Relaxed structures: amorphous Si57Al43 oxynitride with 52% N

A learned potential made each cell by melting and quenching, and DFT then relaxed it at 0 K.

A cell of the glass, with its volume free (Al18N30O28Si23), relaxed in r2SCAN+rVV10:
99
Lattice="10.5033 0 0 0 10.5033 0 0 0 10.5033" pbc="T T T"
O 5.02 2.336 -0.001
O 2.409 1.361 0.605
O 10.101 2.555 0.574
N 4.412 4.957 0.571
Al 0.076 4.241 0.74
N 1.443 6.973 0.892
Si 2.678 8.23 0.873
Si 5.264 3.541 1.021
O 8.976 7.936 1.045
Si 7.365 7.646 1.173
N 4.35 7.829 1.216
Al 6.511 0.113 1.268
O 6.895 3.771 1.325
O 8.147 0.82 1.47
Al 0.955 1.885 1.556
O 9.366 5.308 1.559
O 1.399 3.639 1.812
Al 4.84 6.195 1.816
Al 10.363 7.128 1.825
O 6.848 6.219 1.921
Al 3.147 0.484 1.953
Si 7.839 4.835 2.139
N 6.648 8.895 2.061
N 4.965 0.309 2.313
N 2.631 9.27 2.303
O 4.5 3.131 2.446
Si 4.841 8.999 2.429
O 0.084 0.686 2.465
Si 9.043 0.713 2.919
Al 2.761 3.462 2.923
N 2.661 1.618 3.318
N 0.196 8.012 3.38
O 4.635 5.786 3.484
Al 4.753 1.727 3.727
O 8.776 2.074 3.709
Si 1.802 8.627 3.681
N 8.052 4.578 3.758
N 8.465 9.896 3.79
O 2.602 7.245 4
O 5.257 8.647 4.001
Si 6.959 8.889 3.955
N 7.957 7.488 4.189
Si 9.356 8.481 4.258
N 2.494 4.432 4.413
Si 3.362 5.903 4.505
O 5.97 2.624 4.577
Si 8.846 3.363 4.68
Al 7.326 5.913 4.691
Si 2.405 0.915 4.876
O 10.396 3.792 4.868
N 1.767 9.817 4.915
O 4.058 0.978 5.338
Si 1.389 3.729 5.536
O 6.863 9.369 5.651
N 1.635 2.033 5.894
Si 6.353 3.462 5.93
N 6.246 5.202 5.892
O 9.728 8.812 5.858
N 8.051 3.214 6.193
N 3.678 6.143 6.186
Al 0.961 8.973 6.359
O 1.352 7.356 6.629
Al 8.47 9.885 6.6
O 9.439 0.893 6.676
Si 5.19 6.036 6.872
Si 5.686 9.199 6.899
Al 4.714 1.376 7.02
N 1.418 4.669 6.978
O 4.049 9.209 7.034
O 5.315 2.989 7.077
Al 0.629 1.215 7.16
Si 2.261 6.175 7.154
N 5.99 7.559 7.406
N 6.08 0.255 7.482
Al 8.767 2.312 7.604
N 1.234 10.089 7.81
O 0.14 2.634 8.189
N 8.181 9.429 8.333
Al 3.063 9.84 8.336
O 3.577 1.033 8.386
Si 1.158 3.97 8.52
N 5.141 5.516 8.574
Si 7.121 0.208 8.814
N 2.589 6.32 8.876
Si 6.06 6.884 8.93
N 8.009 1.646 9.099
N 2.73 3.635 9.213
N 0.054 7.853 9.203
Si 0.782 9.416 9.377
Si 3.696 5.052 9.478
Al 8.789 8.18 9.451
N 0.324 5.001 9.63
Si 1.068 6.561 9.729
Al 3.434 2.076 9.792
N 7.186 7.301 10.026
N 2.427 9.176 9.954
O 6.293 10.251 10.134
O 10.319 10.441 10.19
Al 9.139 1.237 10.437

A cell of the glass, with its volume free (Al18N32O29Si25), relaxed in r2SCAN+rVV10:
104
Lattice="10.3945 0 0 0 10.3945 0 0 0 10.3945" pbc="T T T"
O 3.476 2.196 0.098
N 8.415 1.946 0.187
Al 7.65 3.879 0.393
N 1.454 5.486 0.359
N 0.304 0.31 0.585
N 6.602 5.358 0.933
O 9.361 4.473 0.961
N 3.783 4.838 0.959
Al 7.261 7.038 1.11
O 4.797 7.236 1.057
Si 4.001 8.668 1.06
O 9.121 7.42 1.166
Si 9.306 1.01 1.333
N 2.344 8.49 1.268
Si 3.606 3.142 1.4
N 6.387 0.814 1.649
Si 5.099 5.708 1.633
Si 1.309 9.789 1.652
Si 2.15 5.04 1.843
O 7.509 3.297 2.236
N 2.155 3.37 2.213
O 8.669 10.15 2.177
O 4.895 2.874 2.312
O 9.933 2.12 2.453
N 4.557 9.444 2.505
Si 6.26 9.676 2.597
N 2.116 0.478 2.698
Si 6.344 2.229 2.682
Al 9.181 3.758 2.654
N 6.991 8.027 2.653
Al 9.011 8.465 2.732
O 0.401 8.772 2.691
Al 1.836 7.703 2.895
Al 1.25 2.04 3.003
N 4.96 5.899 3.342
N 2.142 5.98 3.255
Si 3.405 10.151 3.554
Si 6.279 6.831 3.933
O 6.553 10.119 4.141
N 9.77 4.563 4.189
O 2.619 8.722 4.252
N 6.46 2.29 4.393
Al 3.51 5.473 4.45
N 9.122 7.581 4.447
N 7.226 5.511 4.528
N 4.051 0.801 4.768
N 1.175 2.382 4.79
Si 8.846 5.89 4.914
Si 5.773 0.872 5.031
Al 6.132 4.002 5.024
O 5.815 7.781 5.144
N 3.982 3.82 5.244
Al 2.972 2.272 5.324
O 9.891 10.182 5.279
Si 0.372 3.834 5.396
Si 9.525 8.658 5.691
Al 2.044 8.865 5.906
Al 0.286 1.174 6.09
Al 6.524 8.838 6.238
O 1.772 0.12 6.305
O 4.025 6.039 6.329
N 1.392 4.778 6.388
O 0.566 7.994 6.417
O 6.263 0.204 6.476
O 9.884 2.839 6.531
N 9.296 5.835 6.566
Si 4.302 4.439 6.843
O 8.252 8.976 6.781
N 5.904 3.897 6.917
O 3.287 8.796 7.084
O 2.149 2.131 7.167
Al 0.641 6.276 7.252
O 7.793 2.03 7.498
Al 3.691 7.23 7.629
Si 2.631 0.575 7.683
Al 7.998 0.26 7.766
O 6.999 6.218 7.787
O 5.675 8.414 7.791
Al 1.742 3.704 7.853
Si 8.479 5.566 7.979
N 9.83 0.886 8.113
Si 6.793 3.177 8.116
N 4.187 1.022 8.151
Si 9.404 2.664 8.238
O 2.192 6.494 8.311
N 3.557 3.986 8.416
N 8.158 4.031 8.74
Al 5.241 9.983 8.715
Si 6.202 7.178 8.8
O 1.811 10.292 8.891
N 0.33 3.558 9.021
O 4.657 6.539 8.995
Si 4.296 2.452 9.109
N 9.686 6.192 9.118
N 6.918 0.021 9.206
O 9.935 8.849 9.254
Si 0.245 10.334 9.308
N 5.977 2.655 9.58
Al 3.076 5.552 9.675
N 7.375 7.728 9.841
Si 9.088 7.64 9.903
Si 0.037 4.874 10.111
O 4.419 9.337 10.076
Si 6.898 1.185 10.377

A cell of the glass, with its volume free (Al18N30O28Si23), relaxed in r2SCAN+rVV10:
99
Lattice="10.3983 0 0 0 10.3983 0 0 0 10.3983" pbc="T T T"
Si 1.711 3.993 0.008
O 3.342 6.268 0.024
O 0.227 6.879 0.09
Si 6.594 0.561 0.332
N 5.78 4.829 0.465
N 3.498 9.066 0.498
N 7.852 6.577 0.817
N 8.043 10.18 0.929
Al 4.911 3.137 0.981
N 5.26 1.328 1.142
Si 3.515 7.454 1.058
N 0.268 10.076 1.069
O 1.336 4.938 1.318
Si 0.786 6.47 1.539
Al 1.969 9.631 1.466
N 4.974 7.075 1.947
Si 5.536 5.43 2.075
N 2.033 7.601 2.058
O 8.748 4.299 2.235
Al 9.351 0.082 2.328
Si 8.379 5.88 2.259
Si 4.46 0.662 2.452
N 4.661 4.05 2.586
N 2.778 0.452 2.692
O 9.221 1.741 2.73
N 9.885 6.704 2.745
N 5.398 9.8 3.059
O 6.872 5.673 3.189
Si 5.327 8.135 3.245
Si 9.178 3.19 3.378
Al 2.449 7.157 3.823
O 0.212 3.786 3.928
O 2.265 5.481 3.937
N 4.75 1.623 3.98
N 9.481 9.434 3.984
Si 4.493 3.374 4.125
Si 10.004 7.73 4.122
O 6.713 7.988 4.11
Si 2.498 1.228 4.196
N 4.036 7.769 4.287
O 0.9 0.949 4.422
N 2.741 2.941 4.546
Si 5.54 0.243 4.562
Si 1.586 4.224 4.57
N 8.211 3.142 4.754
O 7.131 0.435 4.857
O 1.099 7.697 4.887
Al 6.339 5.772 5.137
Al 7.879 8.934 5.054
Si 10.22 0.093 5.237
O 8.901 7.305 5.202
N 5.261 4.287 5.276
Si 7.813 1.78 5.68
Si 4.505 8.162 5.823
O 2.796 0.842 5.905
N 5.004 9.828 5.946
N 9.139 0.902 6.191
O 1.558 4.332 6.254
O 7.705 5.516 6.317
N 5.619 7.059 6.338
Al 8.436 3.941 6.432
Al 2.532 2.734 6.512
O 0.329 9.559 6.528
O 3.027 8.61 6.609
O 8.012 8.848 6.844
Al 1.249 8.092 6.863
Si 3.64 10.217 6.888
N 7.097 2.652 7.029
Al 5.483 3.715 7.011
Al 8.415 7.03 7.074
O 4.082 2.693 7.369
N 10.26 6.745 7.602
Al 9.163 10.057 7.62
N 9.705 3.577 7.676
Al 0.501 4.953 7.695
O 1.791 2.044 7.978
Si 5.615 6.705 7.986
N 5.103 5.112 8.163
N 3.841 0.179 8.528
O 4.654 7.903 8.64
O 1.484 8.4 8.623
Al 0.211 2.321 8.691
Al 8.001 2.583 8.73
N 7.165 6.828 8.785
Al 3.372 1.977 8.868
N 9.352 1.009 8.975
O 1.644 4.833 9
Si 0.136 7.67 9.098
N 9.233 8.822 9.248
O 7.955 4.172 9.522
Si 4.426 9.274 9.494
O 6.786 1.699 9.631
Al 4.191 4.971 9.673
Si 7.208 5.478 10.009
O 6.057 9.485 10.002
Al 7.638 8.166 10.135
N 3.397 3.32 10.232
O 0.687 2.771 10.326
Si 9.486 10.247 10.263

A cell of the glass, with its volume free (Al18N30O28Si23), relaxed in r2SCAN+rVV10:
99
Lattice="10.2765 0 0 0 10.2765 0 0 0 10.2765" pbc="T T T"
O 5.762 4.965 0.075
O 0.399 5.926 0.156
Al 8.579 8.25 0.222
O 7.87 1.222 0.39
N 8.144 6.441 0.613
N 3.175 1.411 0.703
O 3.065 5.991 0.708
Si 4.794 8.637 0.766
O 5.475 10.155 0.917
Si 5.657 3.571 0.969
O 0.903 10.017 1.16
Si 2.467 0.096 1.457
O 3.324 8.976 1.474
O 4.329 3.783 1.806
N 7.085 3.254 1.869
Al 9.765 6.331 1.852
Si 7.196 7.08 1.904
N 5.626 7.723 1.908
Si 8 1.736 1.966
Si 2.507 5.465 2.109
N 9.649 2.079 2.209
Al 3.143 2.548 2.169
N 8.532 8.18 2.225
N 1.812 3.906 2.352
Al 5.539 0.129 2.764
Si 0.206 3.475 2.847
N 9.37 4.77 2.806
O 1.271 6.54 2.783
N 7.336 0.478 2.914
O 2.169 0.909 2.894
O 6.947 5.857 2.94
Si 7.699 4.424 2.981
O 4.728 1.668 3.244
O 3.659 5.992 3.228
Al 0.384 0.91 3.252
Si 8.192 9.371 3.53
Al 4.873 7.479 3.582
N 4.552 9.331 4.121
N 9.739 9.871 4.092
N 0.616 2.581 4.366
O 7.147 3.906 4.431
Si 1.477 6.958 4.517
N 7.155 8.657 4.694
Si 4.548 2.075 4.82
Si 3.927 5.373 4.843
N 1.822 8.687 4.784
N 3.919 3.645 4.915
N 5.18 6.455 5.102
N 10.173 7.123 5.121
Si 3.152 9.678 5.125
Si 0.108 8.833 5.268
Al 2.213 2.933 5.375
N 3.138 1.203 5.464
N 2.379 5.86 5.464
O 8.314 1.72 5.603
Si 9.759 2.568 5.648
Al 5.764 9.513 5.647
Al 6.696 7.192 5.709
Si 7.666 4.352 5.897
N 9.316 4.103 6.047
N 5.608 1.208 6.062
O 7.822 5.97 6.167
Al 9.665 5.87 6.324
Si 7.098 1.879 6.733
O 0.261 1.687 6.794
O 9.963 9.264 6.769
N 3.78 9.44 6.761
O 6.753 3.482 6.921
O 1.747 3.677 6.88
O 6.215 8.382 7.037
Si 4.035 0.848 7.126
Al 2.228 5.375 7.319
Al 9.467 0.425 7.561
N 0.173 5.794 8.006
N 7.773 1.159 8.102
N 3.193 1.867 8.183
Al 1.412 2.369 8.157
O 3.688 5.221 8.235
O 2.098 7.26 8.303
Al 3.266 8.585 8.34
O 6.762 6.376 8.474
Si 6.294 7.905 8.627
O 5.032 0.436 8.723
N 0.065 1.002 9.124
Si 0.675 7.044 9.086
Si 10.197 4.642 9.326
O 2.276 9.67 9.277
O 1.07 3.552 9.406
N 8.673 3.949 9.443
Al 8.837 2.112 9.46
N 4.674 7.861 9.45
N 7.235 8.927 9.534
Al 6.666 0.376 9.602
Si 4.086 1.583 9.588
N 10.181 8.417 9.629
Al 7.418 5.286 9.665
Al 4.25 5.89 9.696
Si 0.752 9.892 9.787
O 5.447 2.434 10.066

A cell of the glass, with its volume free (Al18N32O29Si25), relaxed in r2SCAN+rVV10:
104
Lattice="10.6017 0 0 0 10.6017 0 0 0 10.6017" pbc="T T T"
Al 3.635 2.457 0.045
N 9.173 1.237 0.066
N 2.325 8.763 0.104
Si 2.925 7.174 0.512
Si 10.054 10.515 0.521
O 1.505 6.283 0.818
Si 6.371 4.281 0.889
Si 2.512 10.282 0.872
N 6.255 0.428 0.959
O 7.543 3.233 0.977
Al 7.81 1.557 1.211
O 4.949 3.435 1.174
N 8.999 9.252 1.17
N 0.937 0.406 1.26
N 9.314 5.682 1.255
Al 7.009 9.037 1.411
O 2.952 2.274 1.839
O 0.815 3.887 1.833
Si 0.389 5.5 1.767
N 3.985 7.14 1.88
Al 1.156 2.136 1.967
O 6.6 5.321 2.114
N 3.593 10.1 2.189
Si 5.15 0.28 2.335
Si 8.098 5.921 2.487
O 7.769 7.568 2.537
Si 4.195 2.973 2.638
O 8.709 1.496 2.702
Si 4.165 8.595 2.782
Al 9.151 8.637 2.914
N 5.811 9.331 2.927
O 3.498 4.367 3.213
N 5.093 1.723 3.398
N 0.696 5.784 3.469
Al 4.211 6.153 3.513
Al 1.698 4.266 3.713
O 1.194 2.482 3.795
O 8.18 9.846 3.926
N 10.547 8.362 4.021
Si 8.559 0.83 4.118
N 8.38 5.587 4.1
N 3.813 7.903 4.267
O 10.179 0.683 4.64
N 5.507 5.576 4.616
Al 6.599 9.144 4.611
Si 0.406 6.857 4.767
Si 7.013 6.185 5.003
O 7.548 1.517 5.1
Al 5.806 1.585 5.188
Si 0.321 2.175 5.155
Si 0.217 9.629 5.157
O 9.838 3.307 5.409
O 2.085 4.467 5.394
N 1.91 9.852 5.409
Si 2.851 8.371 5.538
Al 8.994 4.799 5.642
N 7.215 7.762 5.556
O 1.746 7.159 5.679
O 5.709 10.309 5.676
Al 5.515 4.635 6.17
N 9.952 6.354 6.34
N 5.316 2.869 6.39
O 7.315 5.101 6.354
N 9.835 9.331 6.421
N 1.218 1.747 6.461
Al 8.711 7.931 6.579
Si 2.198 0.353 6.705
Si 2.557 4.709 6.871
N 3.812 0.754 7.011
O 3.996 5.604 6.96
N 3.78 8.575 6.983
Si 4.785 9.969 7.088
Si 4.275 2.321 7.589
N 2.984 3.353 7.763
N 9.488 1.237 7.968
Si 0.536 1.462 8.032
N 1.304 5.093 8.047
Si 0.173 6.361 7.961
Al 4.127 7.076 7.981
Al 9.487 10.038 8.008
N 1.415 10.593 8.182
O 5.935 7.176 8.298
O 1.028 7.678 8.253
N 8.271 8.648 8.365
N 5.677 9.939 8.532
Si 6.663 8.622 8.822
Si 1.888 3.777 8.996
O 7.155 1.723 9.122
Si 8.71 2.062 9.228
O 4.739 2.176 9.201
O 0.858 2.545 9.195
O 9.017 3.663 9.21
O 9.569 6.412 9.227
Al 1.424 9.076 9.154
Al 5.832 0.799 9.69
O 10.301 9.466 9.724
N 4.007 6.706 9.809
Si 5.73 6.629 9.975
Al 8.619 5.051 10.129
N 6.642 5.215 10.114
Al 8.99 8.088 10.069
O 2.683 3.878 10.364
O 3.322 0.723 10.502
N 6.749 8.016 10.474

A cell of the glass, with its volume free (Al18N30O28Si23), relaxed in r2SCAN+rVV10:
99
Lattice="10.3468 0 0 0 10.3468 0 0 0 10.3468" pbc="T T T"
Al 1.773 6.928 0.037
Al 6.631 2.247 0.193
O 9.458 0.755 0.27
N 4.634 5.248 0.284
O 1.444 5.218 0.375
N 5.134 8.311 0.518
Si 3.568 1.883 0.65
O 0.299 3.244 0.851
O 6.548 0.613 0.993
O 8 2.967 1.079
Al 8.052 4.797 1.234
Al 8.369 9.579 1.172
N 5.088 2.578 1.434
O 9.6 8.226 1.39
O 1.994 7.742 1.512
Al 9.473 2.05 1.558
Si 0.596 4.668 1.653
Si 5.107 4.429 1.769
O 2.539 1.663 1.865
O 6.562 4.973 2.092
N 9.535 5.365 2.195
Si 5.317 8.657 2.175
Si 5.615 1.1 2.373
N 4.478 10.174 2.437
O 8.848 0.416 2.464
Al 0.685 8.221 2.486
N 7.124 8.964 2.539
O 1.62 4.61 2.858
Al 2.759 0.339 3.046
O 4.166 4.394 3.073
O 0.984 9.949 3.1
N 10.316 2.187 3.339
N 5.134 7.369 3.267
Si 10.045 0.55 3.64
N 6.552 1.232 3.786
Si 9.615 5.981 3.811
Al 6.924 7.473 3.791
Si 2.82 4.582 3.927
Si 7.547 10.133 3.899
N 0.495 7.165 4.001
N 8.136 6.383 4.463
Si 0.441 3.145 4.625
Si 4.2 7.191 4.648
O 7.319 3.738 4.687
N 3.028 0.751 4.819
O 10.02 4.603 4.769
N 3.016 5.952 4.849
N 8.99 0.085 4.872
N 2.961 8.396 4.88
O 6.795 8.987 4.911
N 2.165 3.359 4.958
Si 6.472 2.432 5.06
Si 1.755 7.166 5.137
O 4.861 2.785 5.35
Si 3.341 2.214 5.551
Al 8.074 5.015 5.692
Si 3.247 9.763 5.875
N 5.302 7.122 5.998
O 10.333 2.371 6.086
Si 5.999 8.664 6.31
Al 8.903 1.113 6.416
O 4.847 9.779 6.401
N 7.177 1.864 6.533
N 1.441 6.976 6.828
O 2.916 2.173 7.154
N 6.881 4.671 7.232
N 9.159 5.603 7.209
Al 1.255 2.914 7.272
Al 5.594 5.92 7.325
N 2.336 9.778 7.254
O 7.216 8.667 7.362
Si 6.904 3.002 7.771
Al 2.721 5.882 7.778
Si 0.286 6.066 7.78
O 4.172 4.842 7.898
N 9.134 0.222 8.006
N 1.33 4.617 8.084
Al 1.593 8.457 8.237
Al 2.506 0.725 8.52
Si 8.219 4.954 8.456
Si 7.767 9.684 8.494
O 8.341 3.253 8.618
N 0.978 1.948 8.838
O 5.766 6.85 8.752
O 6.481 0.198 8.949
N 5.781 2.995 9.088
N 3.099 7.132 9.137
N 0.341 7.189 9.134
Si 10.297 0.612 9.201
Si 4.505 4.072 9.364
O 1.098 9.802 9.419
Al 1.318 3.612 9.724
N 3.791 0.698 9.854
Si 4.679 6.953 9.936
O 8.146 8.795 9.854
O 3.139 3.236 10.001
N 8.308 5.671 9.979
Al 5.237 9.998 10.075
Al 9.163 7.313 10.173
